Relaxed structures from a DFT study of Be on Ga's site at the As core of the 90° Shockley partial in GaAs (F-43m)

They can include metastable forms and reference structures, such as a clean host or a free molecule. Learned potentials proposed many of the starting structures, and made any amorphous part.

The defect in the dipole's cell (As288BeGa287, charge -1), relaxed in r2SCAN:
576
Lattice="19.6274 -19.6999 0.0151 21.968 19.6999 -0.0305 0 0 16.0337" pbc="T T T"
Ga 22.718 -15.997 0.009
As 22.622 -13.539 0.006
Ga 17.995 -12.712 0.009
As 10.98 -10.255 0.02
As 17.968 -10.25 0.007
Ga 20.288 -9.434 0.005
As 20.325 -6.975 0.006
As 27.205 -6.986 0
Ga 22.643 -6.151 0.003
Ga 29.509 -6.189 0.018
Ga 8.595 -6.116 0.016
Ga 15.703 -6.139 0
As 8.501 -3.659 0.016
As 22.768 -3.691 0.001
As 29.575 -3.736 0.012
Ga 3.805 -2.866 0.013
Ga 18.193 -2.867 0.001
Ga 25.089 -2.859 -0.007
As 18.538 -0.423 0.001
Ga 1.096 0.414 0.018
As 35.435 2.824 -0.007
As 21.147 2.871 -0.003
As 14.361 3.001 -0.01
Ga 30.63 3.582 0.036
Ga 23.48 3.706 -0.006
Ga 37.739 3.706 -0.016
Ga 16.644 3.751 0
As 30.609 6.081 0.024
As 16.712 6.186 0.006
As 23.586 6.162 -0.002
Ga 19.005 6.993 -0.002
Ga 25.919 6.972 0
Ga 32.937 6.952 -0.007
As 12.132 9.411 -0.013
As 19.022 9.44 0.002
As 25.949 9.435 -0.002
Ga 14.428 10.21 0.027
Ga 21.32 10.266 -0.007
Ga 28.276 10.258 0.009
As 21.277 12.721 -0.011
As 28.247 12.724 -0.007
Ga 16.678 13.482 -0.014
Ga 23.58 13.544 -0.014
As 23.468 15.999 -0.024
Ga 18.832 16.805 -0.026
As 3.44 -0.415 0.076
Ga 7.906 0.397 0.057
As 14.4 12.646 0.068
Ga 31.878 -2.955 0.205
Ga 13.89 0.618 0.269
As 32.43 -0.556 0.584
Ga 11.645 0.608 1.301
As 34.687 -0.606 1.711
Ga 12.178 -6.049 1.942
As 12.241 -3.566 1.851
As 28.797 -0.474 1.946
Ga 24.336 0.426 1.933
As 10.971 2.931 1.894
Ga 8.703 7.011 1.944
As 16.974 -16.817 2.005
Ga 19.278 -15.987 2.012
As 19.166 -13.534 2.01
As 26.045 -13.506 1.987
Ga 14.466 -12.747 2.013
Ga 21.472 -12.716 2.008
As 14.465 -10.262 2.008
As 21.439 -10.26 2.006
As 28.306 -10.257 1.988
Ga 30.615 -9.504 2
Ga 9.818 -9.391 2.027
Ga 16.799 -9.433 2.013
Ga 23.741 -9.432 2.006
As 30.605 -7.078 2.007
As 16.841 -6.964 2.018
As 23.77 -6.98 2.005
As 9.829 -6.897 2.015
Ga 19.178 -6.151 2.012
Ga 26.076 -6.172 2.001
As 5.022 -3.67 2.025
As 19.309 -3.691 2.017
As 26.17 -3.716 1.998
Ga 35.09 -3.016 1.998
Ga 21.647 -2.857 2.002
Ga 28.475 -2.928 2.008
Ga 14.686 -2.807 1.978
As 21.978 -0.409 1.986
Ga 17.505 0.412 2.032
Ga 39.248 0.428 1.957
As 4.235 2.871 1.997
As 17.72 2.869 2.005
As 24.645 2.873 1.988
Ga 34.147 3.564 1.998
Ga 20.024 3.699 2.004
Ga 27.024 3.664 1.991
Ga 6.49 3.753 1.959
Ga 13.213 3.82 1.968
As 27.094 6.135 1.999
As 34.1 6.071 1.991
As 13.271 6.239 2.001
As 20.13 6.154 2.003
Ga 29.447 6.93 2.031
Ga 15.575 6.986 2.01
Ga 22.439 6.986 2.002
As 15.58 9.421 2.026
As 22.473 9.445 2
As 29.466 9.423 2.011
Ga 17.868 10.247 2.006
Ga 24.789 10.27 2
As 17.825 12.695 2.001
As 24.76 12.732 1.994
Ga 20.11 13.528 1.993
Ga 27.079 13.568 2
As 19.995 15.98 1.977
Ga 22.275 16.818 1.976
As 21.941 19.273 1.979
Ga 32.886 -6.283 2.11
Ga 7.343 -2.791 2.063
As 15.214 -0.398 2.06
Ga 4.642 0.422 2.063
As 31.709 2.762 2.13
As 32.842 -3.854 2.226
As 7.027 -0.338 2.201
Ga 31.072 0.361 2.392
As 11.756 -0.36 3.633
Ga 11.192 -2.749 3.912
As 38.058 -0.427 3.907
Ga 27.659 0.404 3.901
Ga 35.665 0.41 3.853
Ga 9.858 3.801 3.923
As 9.846 6.233 3.941
As 20.435 -16.824 4.015
Ga 22.727 -15.997 4.019
As 15.673 -13.545 4.013
As 22.616 -13.545 4.013
Ga 17.995 -12.72 4.013
Ga 24.908 -12.722 4.007
As 10.982 -10.263 4.025
As 17.97 -10.26 4.012
As 24.865 -10.276 4.008
Ga 27.16 -9.477 3.998
Ga 13.304 -9.387 4.004
Ga 20.289 -9.441 4.011
As 20.329 -6.983 4.01
As 27.159 -7.044 4.006
As 13.324 -6.897 3.982
Ga 29.468 -6.329 4.011
Ga 22.642 -6.152 4.007
Ga 15.681 -6.108 4.02
Ga 8.673 -6.001 4.026
As 29.462 -3.916 4
As 36.225 -3.761 4.021
As 22.765 -3.697 4.004
As 15.78 -3.641 4.03
As 8.698 -3.492 4.03
Ga 3.779 -2.878 4.016
Ga 25.081 -2.874 3.998
Ga 18.164 -2.848 4.018
As 3.435 -0.423 4.014
As 25.357 -0.421 3.975
Ga 1.115 0.419 3.989
Ga 14.056 0.397 4.047
Ga 20.88 0.421 4.025
As 28.156 2.828 4.025
As 14.287 2.87 3.957
As 21.161 2.873 4.005
As 35.409 2.856 3.99
As 7.573 2.998 3.988
Ga 16.583 3.684 4.002
Ga 23.495 3.701 3.996
Ga 37.746 3.694 3.974
As 16.682 6.14 4.012
As 23.601 6.164 4.001
Ga 32.943 6.941 4.004
Ga 12.136 7.019 4.003
Ga 18.982 6.963 4.006
Ga 25.933 6.984 4.001
As 12.128 9.446 4.009
As 19.009 9.416 4.005
As 25.972 9.455 4
Ga 14.436 10.202 4.036
Ga 21.308 10.252 4.004
Ga 28.305 10.296 4.007
As 21.268 12.708 3.997
As 28.307 12.783 3.998
Ga 16.682 13.49 4.014
Ga 23.569 13.532 3.995
As 23.449 15.987 3.983
Ga 18.84 16.822 3.974
As 18.529 -0.405 4.077
Ga 30.581 3.6 4.125
As 30.6 6.091 4.071
As 14.416 12.631 4.074
Ga 31.673 -3.038 4.24
Ga 8.067 0.608 4.288
As 31.165 -0.635 4.749
Ga 10.307 0.599 5.326
As 28.866 -0.62 5.76
As 34.775 -0.479 5.921
Ga 39.238 0.418 5.921
As 10.941 2.923 5.904
As 16.954 -16.825 6.013
Ga 19.266 -15.999 6.018
As 19.158 -13.542 6.02
As 26.043 -13.505 6.025
Ga 14.506 -12.704 6.018
Ga 21.467 -12.724 6.019
As 21.431 -10.267 6.018
As 28.308 -10.26 6.002
As 14.484 -10.234 6.005
Ga 30.609 -9.48 6.03
Ga 9.819 -9.394 6.03
Ga 16.815 -9.424 6.015
Ga 23.733 -9.443 6.01
As 30.602 -7.052 6.04
As 16.855 -6.963 6.01
As 23.757 -6.993 6.014
As 9.828 -6.901 6.028
Ga 19.189 -6.151 6.013
Ga 26.062 -6.2 6.012
Ga 12.175 -6.051 6.007
As 26.133 -3.754 6.012
As 4.996 -3.7 6.013
As 19.321 -3.695 6.009
As 12.229 -3.563 6.005
Ga 28.434 -3.023 5.987
Ga 21.658 -2.863 6.011
Ga 35.074 -2.942 6.015
Ga 7.303 -2.811 6.013
As 21.998 -0.416 6.02
Ga 24.321 0.436 6.003
As 4.231 2.876 6.012
As 17.699 2.866 6.012
As 24.629 2.882 6.011
Ga 13.232 3.714 5.97
Ga 20.018 3.688 6.006
Ga 26.988 3.694 6.004
Ga 34.234 3.685 6.037
Ga 6.496 3.755 6.018
As 20.125 6.148 6.009
As 13.257 6.164 5.991
As 27.083 6.157 6.015
As 34.153 6.15 6.011
Ga 8.708 7.002 5.963
Ga 15.554 6.962 6.017
Ga 22.438 6.975 6.005
Ga 29.429 6.966 6.049
As 15.572 9.405 6.038
As 22.469 9.434 6.006
As 29.459 9.446 6.022
Ga 17.866 10.225 6.01
Ga 24.786 10.255 6.004
As 17.834 12.671 6.007
As 24.75 12.715 5.998
Ga 20.111 13.531 5.999
Ga 27.066 13.545 5.996
As 19.998 15.989 5.984
Ga 22.28 16.826 5.986
As 21.966 19.285 5.961
Ga 32.898 -6.286 6.093
Ga 14.642 -2.779 6.056
As 6.745 -0.401 6.093
Ga 4.463 0.412 6.053
Ga 17.33 0.42 6.072
As 32.863 -3.855 6.175
As 14.935 -0.33 6.197
As 31.909 2.818 6.154
Ga 32.547 0.433 6.461
As 10.197 -0.387 7.636
Ga 10.813 -2.774 7.912
As 25.525 -0.42 7.945
Ga 27.928 0.413 7.911
Ga 35.923 0.39 7.881
Ga 9.872 3.771 7.925
As 20.426 -16.826 8.025
Ga 22.718 -15.998 8.026
As 15.677 -13.532 8.027
As 22.621 -13.54 8.023
Ga 17.998 -12.711 8.027
Ga 24.904 -12.68 8.016
As 10.982 -10.253 8.039
As 17.969 -10.249 8.024
As 24.878 -10.236 8.016
Ga 13.314 -9.416 8.015
Ga 20.289 -9.434 8.023
Ga 27.183 -9.435 8.006
As 20.326 -6.974 8.023
As 27.203 -6.988 8.017
As 13.355 -6.942 7.99
Ga 22.644 -6.15 8.02
Ga 29.507 -6.195 8.037
Ga 8.595 -6.116 8.033
Ga 15.704 -6.138 8.017
As 36.222 -3.793 8.003
As 8.501 -3.659 8.033
As 15.834 -3.682 8.012
As 22.77 -3.69 8.019
As 29.565 -3.739 8.033
Ga 3.804 -2.866 8.029
Ga 18.195 -2.866 8.018
Ga 25.092 -2.861 8.013
As 18.541 -0.422 8.018
As 38.22 -0.436 7.962
Ga 1.094 0.414 8.037
Ga 20.864 0.422 8.004
As 35.442 2.826 8.022
As 7.628 2.879 7.998
As 21.148 2.872 8.014
As 28.196 2.855 7.988
As 14.361 3.001 8.007
Ga 23.482 3.706 8.014
Ga 37.752 3.708 8.004
Ga 16.644 3.752 8.016
As 9.84 6.205 7.961
As 16.711 6.187 8.022
As 23.586 6.162 8.015
Ga 12.138 6.981 7.993
Ga 19.005 6.994 8.015
Ga 25.919 6.973 8.021
Ga 32.942 6.954 8.02
As 12.132 9.412 8.004
As 19.022 9.441 8.019
As 25.949 9.435 8.015
Ga 14.428 10.21 8.044
Ga 21.32 10.266 8.01
Ga 28.277 10.257 8.029
As 21.277 12.721 8.006
As 28.247 12.723 8.01
Ga 16.684 13.468 8.007
Ga 23.58 13.544 8.003
As 23.467 15.999 7.993
Ga 18.842 16.799 7.994
As 3.439 -0.416 8.093
Ga 7.905 0.398 8.073
Ga 30.601 3.609 8.117
As 30.607 6.099 8.05
As 14.4 12.648 8.088
Ga 31.877 -3.01 8.24
Ga 13.89 0.618 8.286
As 32.427 -0.621 8.752
Ga 11.645 0.608 9.318
As 34.721 -0.611 9.762
As 12.241 -3.566 9.868
As 10.97 2.931 9.91
As 16.975 -16.816 10.03
Ga 19.279 -15.987 10.032
As 19.167 -13.534 10.029
As 26.045 -13.506 10.005
Ga 14.467 -12.747 10.034
Ga 21.473 -12.715 10.026
As 14.466 -10.262 10.026
As 21.439 -10.26 10.024
As 28.306 -10.256 10.006
Ga 30.615 -9.503 10.019
Ga 9.819 -9.39 10.048
Ga 16.8 -9.433 10.031
Ga 23.741 -9.432 10.024
As 30.606 -7.076 10.027
As 16.841 -6.964 10.036
As 23.772 -6.979 10.023
As 9.829 -6.897 10.033
Ga 19.179 -6.151 10.029
Ga 26.077 -6.171 10.02
Ga 12.178 -6.049 9.96
As 5.021 -3.67 10.041
As 19.31 -3.69 10.034
As 26.174 -3.715 10.018
Ga 35.1 -3.03 10.024
Ga 21.649 -2.856 10.02
Ga 28.479 -2.926 10.039
Ga 14.686 -2.807 9.995
As 28.819 -0.475 9.982
As 21.984 -0.408 10.004
Ga 17.505 0.412 10.049
Ga 24.344 0.426 9.956
Ga 39.253 0.429 9.993
As 4.235 2.872 10.014
As 17.72 2.87 10.021
As 24.648 2.873 10.008
Ga 34.151 3.561 10.035
Ga 20.024 3.699 10.021
Ga 27.027 3.663 10.026
Ga 6.49 3.753 9.976
Ga 13.213 3.82 9.985
As 27.095 6.135 10.02
As 34.101 6.069 10.015
As 13.271 6.239 10.018
As 20.13 6.155 10.02
Ga 8.703 7.012 9.961
Ga 15.575 6.986 10.027
Ga 22.439 6.987 10.02
As 15.58 9.421 10.042
As 22.472 9.446 10.017
As 29.466 9.425 10.033
Ga 17.869 10.246 10.025
Ga 24.788 10.27 10.018
As 17.826 12.693 10.026
As 24.759 12.732 10.011
Ga 20.111 13.526 10.012
Ga 27.078 13.569 10.017
As 19.997 15.979 10.001
Ga 22.276 16.817 9.996
As 21.945 19.273 10.002
Ga 32.889 -6.288 10.137
Ga 7.342 -2.791 10.079
As 15.214 -0.398 10.076
Ga 4.643 0.422 10.08
Ga 29.446 6.932 10.066
As 7.027 -0.338 10.218
As 31.715 2.76 10.17
As 32.847 -3.859 10.272
Ga 31.069 0.371 10.544
As 11.756 -0.36 11.649
Ga 11.192 -2.749 11.929
As 38.052 -0.429 11.934
Ga 27.672 0.404 11.936
Ga 35.653 0.395 11.944
Ga 9.857 3.801 11.94
As 20.436 -16.824 12.033
Ga 22.728 -15.996 12.037
As 15.671 -13.546 12.032
As 22.617 -13.544 12.03
Ga 17.993 -12.721 12.031
Ga 24.909 -12.72 12.024
As 10.982 -10.265 12.043
As 17.97 -10.26 12.03
As 24.867 -10.273 12.025
Ga 27.162 -9.472 12.015
Ga 13.303 -9.389 12.022
Ga 20.289 -9.441 12.028
As 20.329 -6.983 12.027
As 27.164 -7.038 12.024
As 13.324 -6.898 11.999
Ga 29.474 -6.317 12.031
Ga 22.643 -6.152 12.025
Ga 15.681 -6.108 12.037
Ga 8.673 -6 12.043
As 29.477 -3.903 12.024
As 22.766 -3.696 12.021
As 15.78 -3.641 12.046
As 8.698 -3.492 12.046
Ga 3.78 -2.878 12.034
Ga 25.083 -2.873 12.018
Ga 18.164 -2.848 12.035
As 3.438 -0.422 12.032
As 25.366 -0.421 11.996
Ga 1.119 0.42 12.01
Ga 20.879 0.421 12.04
As 28.175 2.827 12.048
As 35.407 2.848 12.023
As 14.287 2.87 11.973
As 21.16 2.873 12.021
As 7.573 2.998 12.005
Ga 16.582 3.684 12.019
Ga 23.494 3.701 12.015
Ga 37.737 3.693 11.996
As 16.682 6.139 12.029
As 9.846 6.233 11.958
As 23.6 6.164 12.018
Ga 32.938 6.938 12.031
Ga 12.136 7.018 12.019
Ga 18.982 6.963 12.023
Ga 25.933 6.984 12.021
As 12.128 9.445 12.027
As 19.01 9.416 12.024
As 25.972 9.456 12.017
Ga 21.308 10.252 12.021
Ga 28.304 10.298 12.027
As 21.268 12.707 12.016
As 28.306 12.784 12.015
Ga 16.68 13.497 12.038
Ga 23.57 13.532 12.012
As 23.451 15.987 12.002
Ga 18.838 16.822 11.997
As 36.221 -3.755 12.057
As 18.529 -0.405 12.092
Ga 14.056 0.396 12.063
As 30.603 6.076 12.094
Ga 14.438 10.199 12.054
As 14.419 12.625 12.097
Ga 30.625 3.578 12.21
Ga 31.673 -2.985 12.282
Ga 8.068 0.608 12.305
As 31.248 -0.588 12.886
Ga 10.307 0.599 13.342
As 28.894 -0.613 13.788
As 34.62 -0.449 13.949
Ga 39.237 0.417 13.941
As 10.941 2.922 13.921
As 16.954 -16.825 14.031
Ga 19.264 -15.998 14.035
As 19.158 -13.541 14.038
As 26.043 -13.504 14.041
Ga 14.492 -12.715 14.035
Ga 21.466 -12.723 14.036
As 21.431 -10.267 14.035
As 28.308 -10.26 14.019
As 14.48 -10.242 14.022
Ga 30.609 -9.48 14.047
Ga 9.818 -9.394 14.046
Ga 16.811 -9.427 14.031
Ga 23.733 -9.441 14.027
As 16.853 -6.966 14.026
As 23.759 -6.991 14.03
As 9.828 -6.901 14.044
Ga 19.187 -6.152 14.03
Ga 26.065 -6.196 14.029
Ga 12.175 -6.051 14.024
As 26.138 -3.75 14.03
As 4.997 -3.7 14.03
As 19.319 -3.697 14.026
As 12.229 -3.563 14.022
Ga 28.439 -3.011 14.007
Ga 21.656 -2.863 14.027
Ga 35.051 -2.884 14.03
Ga 7.303 -2.811 14.03
As 21.994 -0.417 14.035
Ga 24.316 0.436 14.018
As 4.231 2.876 14.029
As 17.698 2.866 14.029
As 24.628 2.882 14.026
Ga 13.232 3.713 13.987
Ga 20.017 3.687 14.022
Ga 26.991 3.689 14.02
Ga 6.496 3.755 14.034
As 20.125 6.147 14.026
As 34.143 6.127 14.027
As 13.257 6.163 14.007
As 27.085 6.154 14.031
Ga 8.708 7.002 13.979
Ga 15.555 6.96 14.034
Ga 22.438 6.975 14.021
As 22.469 9.434 14.023
As 29.459 9.445 14.039
Ga 17.866 10.226 14.028
Ga 24.785 10.256 14.021
As 17.833 12.672 14.026
As 24.75 12.715 14.015
Ga 20.111 13.532 14.017
Ga 27.066 13.546 14.013
As 19.998 15.988 14.004
Ga 22.279 16.826 14.005
As 21.966 19.286 13.979
As 30.603 -7.053 14.056
Ga 32.897 -6.281 14.11
Ga 14.642 -2.78 14.073
As 6.747 -0.401 14.11
Ga 4.465 0.412 14.071
Ga 17.329 0.42 14.088
Ga 34.173 3.65 14.056
Ga 29.433 6.963 14.065
As 15.573 9.402 14.056
As 32.862 -3.859 14.193
As 14.934 -0.33 14.214
As 31.916 2.651 14.174
Be 32.545 0.402 14.446
As 10.198 -0.386 15.653
Ga 10.813 -2.774 15.929
Ga 27.916 0.411 15.901
Ga 35.884 0.38 15.855
Ga 9.872 3.77 15.941
As 20.427 -16.826 16.041
As 15.675 -13.534 16.041
Ga 24.904 -12.679 16.033
As 24.879 -10.235 16.033
Ga 13.312 -9.417 16.03
Ga 27.183 -9.433 16.022
As 13.354 -6.943 16.006
As 36.209 -3.778 16.008
As 15.833 -3.683 16.028
As 25.515 -0.419 15.96
As 38.195 -0.434 15.967
Ga 20.86 0.422 16.019
As 7.629 2.879 16.015
As 28.202 2.851 15.999
As 9.841 6.204 15.978
Ga 12.138 6.981 16.009
